Relaxed structures: P63/mmc Ti(10-11) on I41/amd ThSiO4(110)

6 cells of Ti(10-11) on 3 of ThSiO4(110), with [1-210] along [1-1-1]; the film is strained by +2.4% and +0.5% in the plane and −1.8% along its normal. The learned potential PET-MAD placed the film on the substrate, for up to three pairs of terminations. DFT then relaxed up to 6 Å on each side of the interface, with the rest of the substrate held and the rest of the film rigid, and the same atoms of each slab alone.

The interface (O96Si24Th24Ti72), relaxed in r2SCAN+rVV10:
216
Lattice="5.9497 0 0 -1.7952 16.0812 0 0 0 46.08" pbc="T T F"
O 4.579 1.268 6.924
O 4.744 4.093 6.915
O 1.997 6.628 6.924
O 2.163 9.453 6.915
O -0.585 11.988 6.924
O -0.419 14.813 6.915
Si 4.659 2.683 7.728
Si 2.077 8.043 7.728
Si -0.504 13.404 7.728
Th 2.976 -0.001 7.884
Th 0.395 5.359 7.884
Th 3.763 10.719 7.884
O 3.292 2.389 8.667
O 0.073 2.984 8.671
O 0.711 7.75 8.667
O 3.441 8.345 8.671
O 4.079 13.11 8.667
O 0.86 13.705 8.671
O 1.335 0.383 9.45
O 4.703 5.743 9.45
O 2.121 11.104 9.45
O 2.029 4.983 9.457
O -0.552 10.343 9.457
O 2.816 15.703 9.457
Si 0 0.002 10.329
Th 1.686 2.683 10.323
Si 3.368 5.363 10.329
Th -0.896 8.043 10.323
Si 0.787 10.723 10.329
Th 2.472 13.403 10.323
O 5.761 1.354 11.218
O 3.56 4.014 11.222
O 3.18 6.714 11.218
O 0.978 9.374 11.222
O 0.598 12.075 11.218
O -1.603 14.735 11.222
O 2.783 1.359 11.948
O 0.583 4.004 11.945
O 0.201 6.719 11.948
O 3.951 9.364 11.945
O 3.569 12.079 11.948
O 1.37 14.725 11.945
Si 2.975 0 12.83
Th 4.659 2.68 12.83
Si 0.393 5.36 12.83
Th 2.077 8.041 12.83
Si 3.761 10.721 12.83
Th -0.504 13.401 12.83
O 4.285 0.41 13.721
O 5.033 4.95 13.721
O 1.703 5.77 13.721
O 2.451 10.311 13.721
O -0.878 11.131 13.721
O -0.131 15.671 13.721
O 0.374 2.27 14.457
O 2.994 3.09 14.457
O 3.742 7.631 14.457
O 0.413 8.45 14.457
O 1.16 12.991 14.457
O 3.781 13.811 14.457
Th 0 0 15.349
Si 1.684 2.68 15.349
Th 3.368 5.36 15.349
Si -0.898 8.041 15.349
Th 0.786 10.721 15.349
Si 2.47 13.401 15.349
O 1.883 1.322 16.24
O 1.485 4.038 16.24
O -0.698 6.682 16.24
O 4.853 9.399 16.24
O 2.67 12.043 16.24
O 2.271 14.759 16.24
O 4.858 1.322 16.976
O 4.46 4.038 16.976
O 2.276 6.682 16.976
O 1.878 9.399 16.976
O -0.305 12.043 16.976
O -0.704 14.759 16.976
Th 2.975 0 17.868
Si 4.659 2.68 17.868
Th 0.393 5.36 17.868
Si 2.077 8.041 17.868
Th 3.761 10.721 17.868
Si -0.504 13.401 17.868
O 3.349 2.27 18.759
O 0.019 3.09 18.759
O 0.767 7.631 18.759
O 3.387 8.45 18.759
O 4.135 12.991 18.759
O 0.806 13.811 18.759
O 1.31 0.41 19.495
O 2.058 4.95 19.495
O 4.678 5.77 19.495
O -0.524 10.311 19.495
O 2.097 11.131 19.495
O 2.844 15.671 19.495
Si 0 0 20.387
Th 1.684 2.68 20.387
Si 3.368 5.36 20.387
Th -0.898 8.041 20.387
Si 0.786 10.721 20.387
Th 2.47 13.401 20.387
O 5.749 1.354 21.29
O 3.569 4.006 21.289
O 3.167 6.717 21.276
O 0.988 9.36 21.273
O 0.585 12.081 21.266
O -1.592 14.723 21.265
O 2.778 1.372 22.022
O 0.594 3.99 22.023
O 0.193 6.707 22.019
O 3.974 9.361 22.027
O 3.545 12.06 22.001
O 1.389 14.744 22.008
Si 2.977 0.009 22.906
Th 4.651 2.677 22.927
Si 0.4 5.353 22.905
Th 2.087 8.052 22.908
Si 3.754 10.719 22.919
Th -0.513 13.392 22.877
O 4.263 0.453 23.818
O 5.066 4.912 23.819
O 1.685 5.775 23.819
O 2.442 10.285 23.795
O -0.896 11.158 23.804
O -0.109 15.679 23.811
O 3.706 13.894 24.37
O 3.827 7.533 24.466
O 0.449 8.455 24.537
O 1.095 13.032 24.506
O 0.355 2.287 24.613
O 2.92 3.109 24.609
Si 2.451 13.439 25.317
Th 3.374 5.345 25.36
Si -0.867 8.017 25.405
Th 0.772 10.731 25.45
Th -1.792 16.058 25.375
Si 1.621 2.741 25.556
O 2.709 12.042 26.093
O 4.799 9.386 26.226
O 2.37 14.737 26.302
O -0.64 6.732 26.408
O 1.798 1.411 26.526
O 1.465 4.065 26.523
Ti 3.283 1.46 28.02
Ti 2.867 11.929 28.03
Ti 1.204 6.777 28.079
Ti 4.317 9.625 28.135
Ti 0.27 1.288 28.247
Ti 4.167 6.682 28.178
Ti -0.229 4.072 28.28
Ti 2.838 15.016 28.281
Ti 2.765 4.312 28.392
Ti -0.154 11.986 28.428
Ti 1.41 9.597 28.641
Ti -0.251 14.836 28.593
Ti 1.566 2.511 30.243
Ti 4.539 2.516 30.248
Ti -0.243 7.869 30.246
Ti 1.386 13.245 30.247
Ti 2.76 7.841 30.277
Ti 4.314 13.227 30.299
Ti 3.044 0.071 30.508
Ti 1.274 5.393 30.488
Ti 4.338 5.38 30.587
Ti 2.903 10.767 30.599
Ti 0.006 0.02 30.655
Ti -0.17 10.749 30.743
Ti -0.04 3.769 32.445
Ti 2.905 3.795 32.422
Ti 1.357 9.132 32.431
Ti -0.204 14.509 32.409
Ti 4.304 9.101 32.485
Ti 2.731 14.499 32.462
Ti 1.482 1.303 32.841
Ti 4.457 1.303 32.841
Ti -0.108 6.663 32.841
Ti 2.867 6.663 32.841
Ti 1.277 12.024 32.841
Ti 4.252 12.024 32.841
Ti 1.427 4.99 34.623
Ti 4.402 4.99 34.623
Ti -0.163 10.35 34.623
Ti 2.812 10.35 34.623
Ti -1.753 15.71 34.623
Ti 1.222 15.71 34.623
Ti -0.03 2.539 35.029
Ti 2.945 2.539 35.029
Ti 1.355 7.899 35.029
Ti 4.33 7.899 35.029
Ti -0.235 13.26 35.029
Ti 2.74 13.26 35.029
Ti 1.502 0.868 36.79
Ti 4.476 0.868 36.79
Ti -0.089 6.228 36.79
Ti 2.886 6.228 36.79
Ti 1.296 11.588 36.79
Ti 4.271 11.588 36.79
Ti 1.432 3.812 37.248
Ti 4.407 3.812 37.248
Ti -0.158 9.172 37.248
Ti 2.817 9.172 37.248
Ti 1.227 14.533 37.248
Ti 4.201 14.533 37.248
Ti -0.006 2.04 38.833
Ti 2.969 2.04 38.833
Ti 1.379 7.4 38.833
Ti 4.354 7.4 38.833
Ti -0.211 12.76 38.833
Ti 2.764 12.76 38.833
Ti -0.062 4.957 39.246
Ti 2.913 4.957 39.246
Ti 1.323 10.318 39.246
Ti 4.298 10.318 39.246
Ti -0.267 15.678 39.246
Ti 2.708 15.678 39.246

The strained slab of P63/mmc Ti(10-11) alone (Ti72), relaxed in r2SCAN+rVV10:
72
Lattice="5.9497 0 0 -1.7952 16.0812 0 0 0 25.6" pbc="T T F"
Ti -0.007 1.275 7.215
Ti 2.968 1.274 7.215
Ti 1.382 6.635 7.214
Ti 4.355 6.635 7.215
Ti -0.211 11.995 7.216
Ti 2.764 11.995 7.213
Ti -0.103 4.257 7.639
Ti 2.872 4.256 7.638
Ti 1.282 9.617 7.639
Ti 4.254 9.617 7.638
Ti -0.308 14.977 7.638
Ti 2.666 14.978 7.639
Ti 1.473 2.465 9.293
Ti 4.447 2.465 9.293
Ti -0.115 7.824 9.293
Ti 2.86 7.827 9.294
Ti 1.268 13.185 9.293
Ti 4.244 13.186 9.294
Ti 2.965 0.046 9.717
Ti 5.941 0.047 9.717
Ti 1.376 5.407 9.717
Ti 4.349 5.407 9.717
Ti -0.216 10.766 9.717
Ti 2.76 10.768 9.717
Ti -0.062 3.761 11.504
Ti 2.913 3.762 11.505
Ti 1.323 9.122 11.504
Ti 4.298 9.122 11.505
Ti -0.267 14.483 11.504
Ti 2.708 14.482 11.504
Ti 1.455 1.308 11.909
Ti 4.43 1.308 11.909
Ti -0.135 6.668 11.909
Ti 2.84 6.668 11.909
Ti 1.25 12.028 11.909
Ti 4.225 12.028 11.909
Ti 1.4 4.994 13.691
Ti 4.375 4.994 13.691
Ti -0.19 10.355 13.691
Ti 2.785 10.355 13.691
Ti 1.195 15.715 13.691
Ti 4.17 15.715 13.691
Ti -0.057 2.544 14.097
Ti 2.918 2.544 14.097
Ti 1.328 7.904 14.097
Ti 4.303 7.904 14.097
Ti -0.262 13.264 14.097
Ti 2.713 13.264 14.097
Ti 1.475 0.872 15.859
Ti 4.449 0.872 15.859
Ti -0.115 6.233 15.859
Ti 2.86 6.233 15.859
Ti 1.27 11.593 15.859
Ti 4.244 11.593 15.859
Ti 1.405 3.817 16.317
Ti 4.38 3.817 16.317
Ti -0.185 9.177 16.317
Ti 2.79 9.177 16.317
Ti 1.2 14.537 16.317
Ti 4.175 14.537 16.317
Ti -0.033 2.044 17.901
Ti 2.942 2.044 17.901
Ti 1.352 7.405 17.901
Ti 4.327 7.405 17.901
Ti -0.238 12.765 17.901
Ti 2.737 12.765 17.901
Ti -0.089 4.962 18.314
Ti 2.886 4.962 18.314
Ti 1.296 10.322 18.314
Ti 4.271 10.322 18.314
Ti -0.294 15.683 18.314
Ti 2.681 15.683 18.314
